Relaxed structures: Im-3m W(100) on Ccce AuSn4(010)

4 cells of W(100) on 1 of AuSn4(010), with [010] along [001]; the film is strained by +3.4% and +3.1% in the plane and −2.3% along its normal. The learned potential PET-MAD placed the film on the substrate, for up to three pairs of terminations. DFT then relaxed up to 6 Å on each side of the interface, with the rest of the substrate held and the rest of the film rigid, and the same atoms of each slab alone.

The interface (Au4Sn16W32), relaxed in r2SCAN+rVV10:
52
Lattice="6.5157 0 0 0 6.5326 0 0 0 35.84" pbc="T T F"
Au 6.513 6.525 6.93
Sn 4.656 1.823 7.316
Sn 1.854 4.696 7.311
Sn 1.808 1.851 7.371
Sn 4.698 4.671 7.375
Sn 1.076 1.083 10.176
Sn 4.334 2.194 10.207
Sn 2.18 4.349 10.208
Sn 5.443 5.458 10.177
Au 3.258 0 11.73
Au 0 3.266 11.73
Sn 2.537 2.608 12.869
Sn 4.652 4.716 13.386
Sn 1.172 5.486 13.571
Sn 6.254 1.538 13.99
Sn 3.422 0.652 14.914
Sn 1.263 1.901 16.647
Sn 4.683 4.946 16.583
Sn 1.373 5.083 16.567
Au 4.886 2.05 16.665
W 3.058 0.243 18.23
W 6.247 0.152 18.349
W 2.994 3.46 18.337
W 6.306 3.525 18.479
W 1.397 1.832 19.773
W 4.645 1.833 19.758
W 1.42 5.141 19.784
W 4.63 5.117 19.785
W 3.028 0.221 21.339
W 6.279 0.221 21.364
W 3.026 3.478 21.36
W 6.276 3.476 21.388
W 1.399 1.849 22.86
W 4.649 1.848 22.857
W 1.397 5.118 22.862
W 4.651 5.12 22.863
W 3.024 0.216 24.434
W 6.282 0.216 24.434
W 3.024 3.483 24.434
W 6.282 3.483 24.434
W 1.395 1.851 25.932
W 4.653 1.851 25.932
W 1.395 5.117 25.932
W 4.653 5.117 25.932
W 3.026 0.218 27.568
W 6.284 0.218 27.568
W 3.026 3.484 27.568
W 6.284 3.484 27.568
W 1.401 1.851 28.875
W 4.659 1.851 28.875
W 1.401 5.117 28.875
W 4.659 5.117 28.875

The strained slab of Im-3m W(100) alone (W32), relaxed in r2SCAN+rVV10:
32
Lattice="6.5157 0 0 0 6.5326 0 0 0 24" pbc="T T F"
W 6.067 0.007 6.732
W 3.237 0.437 6.732
W 2.809 3.274 6.732
W 6.495 3.703 6.732
W 1.356 1.817 8.137
W 4.691 1.894 8.137
W 4.614 5.083 8.137
W 1.433 5.16 8.137
W 3.036 0.235 9.701
W 6.269 0.21 9.701
W 3.012 3.476 9.701
W 6.293 3.501 9.701
W 1.397 1.858 11.227
W 4.65 1.853 11.227
W 1.392 5.119 11.227
W 4.655 5.125 11.227
W 3.023 0.222 12.787
W 6.281 0.222 12.787
W 3.023 3.489 12.787
W 6.281 3.489 12.787
W 1.395 1.857 14.285
W 4.653 1.857 14.285
W 1.395 5.123 14.285
W 4.653 5.123 14.285
W 3.026 0.224 15.921
W 6.284 0.224 15.921
W 3.026 3.49 15.921
W 6.284 3.49 15.921
W 1.401 1.857 17.228
W 4.659 1.857 17.228
W 1.401 5.123 17.228
W 4.659 5.123 17.228
